Relaxed surfaces of NaSrTa2O6F (Imma)

Miller indices refer to the conventional cell with roughly a = 7.4 Å, b = 7.5 Å, c = 10.5 Å. A slab's termination, or an adsorbate's site, needn't be the most stable one. Unless it was free, the lattice is the bulk crystal's, which may come from another functional.

A (011) slab (8 F, 8 Na, 48 O, 8 Sr and 16 Ta atoms), relaxed in r2SCAN with the first 32 atoms held:
88
Lattice="7.4325 0 0 0.0466 12.8465 0 0 0 27.5984" pbc="T T F"
Sr 0 0 11.894
Ta 3.716 0 11.894
Ta 1.87 3.212 11.894
Ta 5.586 3.212 11.894
Ta 0.023 6.423 11.894
Sr 3.74 6.423 11.894
Ta 1.893 9.635 11.894
Ta 5.609 9.635 11.894
O 0.017 2.636 12.275
O 1.46 5.112 12.316
O 6.027 5.112 12.275
O 3.757 9.059 12.275
O 2.334 11.535 12.275
O 5.199 11.536 12.316
O 3.728 0.497 13.807
O 5.1 2.932 13.791
O 2.305 2.972 13.807
O 0.035 6.92 13.807
O 1.407 9.355 13.791
O 6.044 9.395 13.807
F 0.066 0.038 14.244
F 3.805 6.461 14.244
Ta 3.704 2.13 14.94
Na 7.42 2.13 14.94
Sr 1.858 5.341 14.94
Na 5.574 5.341 14.94
Na 3.727 8.553 14.94
Ta 7.444 8.553 14.94
Na 1.881 11.765 14.94
Sr 5.597 11.765 14.94
F 7.343 4.222 15.635
F 3.65 10.645 15.635
O 7.431 4.262 7.384
O 2.984 11.679 7.624
O 3.816 8.937 7.925
F 3.92 2.171 8.101
F 0.17 8.681 8.091
Sr 2.185 0.828 8.685
Na 1.984 7.726 8.798
Sr 5.664 7.715 8.782
Ta 3.619 10.504 8.864
Na 5.454 1.067 9.139
Na 3.775 4.057 9.076
Ta 0.031 4.261 9.135
Na 0.067 10.583 9.119
F 7.424 0.027 9.414
F 3.777 6.252 9.449
O 1.554 3.382 9.831
O 7.441 6.009 9.827
O 5.956 3.404 9.86
O 2.167 9.959 9.933
O 5.285 10.001 9.923
O 3.843 12.332 10.028
O 2.282 1.34 11.443
O 1.458 7.716 11.447
O 6.026 7.722 11.4
O 5.173 1.34 11.488
O 3.722 3.795 11.471
O 7.468 10.213 11.52
O 5.297 1.359 15.922
O 3.84 3.906 15.94
O 5.871 7.58 15.895
O 1.315 7.639 15.966
O 7.332 10.12 15.99
O 2.457 1.474 16.113
O 2.193 5.471 17.425
O 6.02 12.046 17.426
O 3.651 8.003 17.603
Ta 5.546 7.526 17.72
Ta 5.568 1.066 17.759
Ta 3.648 4.229 17.791
O 1.508 12.015 17.765
O 7.412 1.592 17.997
O 5.115 2.951 18.231
Sr 7.42 4.248 18.249
O 4.91 5.64 18.164
O 7.282 6.818 18.235
Ta 1.796 7.421 18.183
Sr 3.646 10.611 18.155
Ta 7.453 10.736 18.206
O 5.911 9.285 18.261
O 3.864 0.494 18.431
O 1.389 9.328 18.416
Ta 1.895 0.996 18.47
O 2.341 3.033 18.506
O 2.224 6.867 19.78
O 7.089 11.248 19.821
O 1.656 0.781 20.155

A (031) slab (10 F, 10 Na, 60 O, 10 Sr and 20 Ta atoms), relaxed in r2SCAN with the first 44 atoms held:
110
Lattice="7.4092 0 0 3.7046 16.1792 0 0 0 27.3482" pbc="T T F"
O 3.705 8.247 11.447
Ta 3.705 0.865 11.616
Sr 7.409 0.865 11.616
Ta 5.557 8.954 11.616
Ta 9.261 8.954 11.616
O 7.409 9.661 11.784
O 2.277 2.026 12.366
O 5.132 2.026 12.366
O 3.705 12.134 12.371
F 7.409 12.894 12.552
O 5.981 7.344 12.68
O 8.837 7.344 12.68
Sr 3.705 5.969 12.828
Ta 7.409 5.969 12.828
Na 5.557 14.059 12.828
Na 9.261 14.059 12.828
O 1.428 4.595 12.976
O 5.981 4.595 12.976
F 3.705 15.224 13.105
O 2.277 9.913 13.291
O 5.132 9.913 13.291
O 7.409 15.985 13.286
O 7.409 2.278 13.873
Ta 1.852 2.985 14.041
Ta 5.557 2.985 14.041
Ta 3.705 11.074 14.041
Sr 7.409 11.074 14.041
O 3.705 3.692 14.209
O 7.409 6.164 14.797
O 5.132 12.235 14.792
O 9.686 12.235 14.792
F 3.705 6.924 14.977
O 2.277 1.374 15.106
O 5.132 1.374 15.106
Sr 0 0 15.254
Ta 3.705 0 15.254
Na 1.852 8.09 15.254
Na 5.557 8.09 15.254
O 5.981 14.805 15.402
O 8.837 14.805 15.402
F 7.409 9.255 15.531
O 1.428 3.944 15.717
O 5.981 3.944 15.717
O 3.705 10.015 15.712
O 2.26 2.496 7.512
O 5.149 2.496 7.512
F 3.705 8.587 7.511
Sr 7.409 1.466 7.63
O 5.993 16.046 7.868
O 8.825 16.046 7.868
Ta 3.705 1.491 7.964
Na 5.404 9.819 8.08
Na 9.414 9.819 8.08
F 7.409 10.694 8.193
O 3.705 11.346 8.42
O 1.441 5.878 8.473
O 5.968 5.878 8.473
Sr 3.705 6.855 8.99
Ta 7.409 6.618 9.34
O 7.409 14.244 9.317
O 3.705 15.619 9.334
Ta 5.605 14.957 9.37
Ta 9.213 14.957 9.37
Na 1.833 3.944 9.714
Na 5.576 3.944 9.714
F 7.409 2.453 9.789
O 3.705 1.715 9.862
O 6.048 8.101 9.948
O 8.771 8.101 9.948
O 5.076 13.252 9.905
O 9.743 13.252 9.905
Ta 3.705 11.76 10.16
Sr 7.409 11.804 10.224
F 3.705 4.959 10.589
O 5.19 10.601 10.598
O 9.628 10.601 10.598
O 7.409 5.552 10.892
O 5.911 15.845 11.004
O 8.907 15.845 11.004
O 7.409 12.43 16.275
Ta 7.409 4.932 16.511
Ta 5.572 13.232 16.465
Ta 9.246 13.232 16.465
Sr 3.705 4.934 16.557
O 3.705 13.867 16.689
O 3.705 0.333 17.197
O 1.504 6.26 17.352
O 5.905 6.26 17.352
O 5.477 8.883 17.404
O 9.341 8.883 17.404
F 7.409 0.798 17.517
Ta 3.705 10.25 17.56
Sr 7.409 10.422 17.621
O 5.093 11.521 17.628
O 9.725 11.521 17.628
F 3.705 3.212 18.04
O 7.409 3.97 18.047
Na 1.772 2.172 18.059
Na 5.637 2.172 18.059
O 6.075 14.025 18.121
O 8.743 14.025 18.121
Ta 1.949 7.515 18.587
Ta 5.46 7.515 18.587
O 3.705 6.573 18.847
Ta 7.409 15.521 18.784
Sr 3.705 15.181 19.019
O 3.705 8.995 19.136
O 7.409 7.749 19.231
O 5.924 16.175 19.654
O 8.894 16.175 19.654

A (010) slab (6 F, 6 Na, 36 O, 6 Sr and 12 Ta atoms), relaxed in r2SCAN with the first 22 atoms held:
66
Lattice="7.4092 0 0 0 10.494 0 0 0 25.2115" pbc="T T F"
O 1.428 6.55 11.44
O 5.981 6.55 11.44
O 2.277 9.191 11.44
O 5.132 9.191 11.44
Sr 0 0 11.902
Ta 3.705 0 11.902
Ta 0 5.247 11.902
Sr 3.705 5.247 11.902
O 2.277 1.303 12.363
O 5.132 1.303 12.363
O 1.428 3.944 12.363
O 5.981 3.944 12.363
O 0 1.897 13.772
Ta 1.852 2.624 13.772
Ta 5.557 2.624 13.772
O 3.705 3.35 13.772
O 0 5.891 13.772
F 3.705 6.673 13.772
Na 1.852 7.871 13.772
Na 5.557 7.871 13.772
F 0 9.068 13.772
O 3.705 9.85 13.772
O 2.23 1.05 7.644
O 5.179 1.051 7.647
O 1.474 4.196 7.647
O 5.935 4.197 7.643
Sr 3.705 5.324 7.998
Sr 0 10.417 7.998
Ta 3.704 0.209 8.342
Ta -0.001 5.038 8.342
O 1.322 6.618 8.587
O 6.087 6.617 8.59
O 2.382 9.124 8.59
O 5.026 9.123 8.587
Na 1.853 2.623 9.438
Na 5.557 2.624 9.438
F 0 1.324 9.896
F 3.705 3.923 9.896
Ta 1.851 7.869 9.894
Ta 5.556 7.872 9.894
O 3.704 7.082 10.005
O 0 8.66 10.005
O 3.702 0.853 10.128
O 7.406 4.395 10.128
O 2.353 1.299 15.29
O 5.078 1.288 15.284
O 6.058 3.949 15.289
O 1.374 3.959 15.284
O 1.576 6.783 15.484
O 5.282 8.959 15.484
Ta 7.406 5.328 15.565
Ta 3.701 10.413 15.566
Sr 0.045 0.077 15.712
Sr 3.75 5.169 15.715
O 5.848 6.494 16.233
O 2.143 9.247 16.233
Ta 1.608 7.54 17.136
Ta 5.313 8.202 17.136
Na 5.42 2.35 17.37
Na 1.714 2.887 17.367
F 0.009 1.629 17.482
F 3.713 3.606 17.474
O 0.767 5.803 17.467
O 4.471 9.939 17.466
O 3.495 7.305 17.591
O 7.199 8.437 17.591
